Relaxed crystal structures

CuGa5S8 (P-42m), relaxed in r2SCAN:
{"group": "P-42m", "cell": {"a": 5.2, "c": 10.667}, "sites": [["Cu", "1a", 0, 0, 0], ["Ga", "1b", 0.5, 0.5, 0.5], ["Ga", "4m", 0, 0.5, 0.2459], ["S", "4n", 0.24, 0.24, 0.3822], ["S", "4n", 0.2547, 0.2547, 0.876]]}

CuGa5S8 (C2), relaxed in r2SCAN:
{"group": "C2", "cell": {"a": 7.456, "b": 10.42, "c": 7.452, "beta": 90.21}, "sites": [["Cu", "2a", 0, 0, 0], ["Ga", "2a", 0, 0.5123, 0], ["Ga", "2b", 0, 0.5, 0.5], ["Ga", "2b", 0, 0.9875, 0.5], ["Ga", "4c", 0.2368, 0.7504, 0.2433], ["S", "4c", 0.0011, 0.3716, 0.2482], ["S", "4c", 0.012, 0.8707, 0.7521], ["S", "4c", 0.2472, 0.1269, 0.4949], ["S", "4c", 0.2471, 0.1296, 0.006]]}
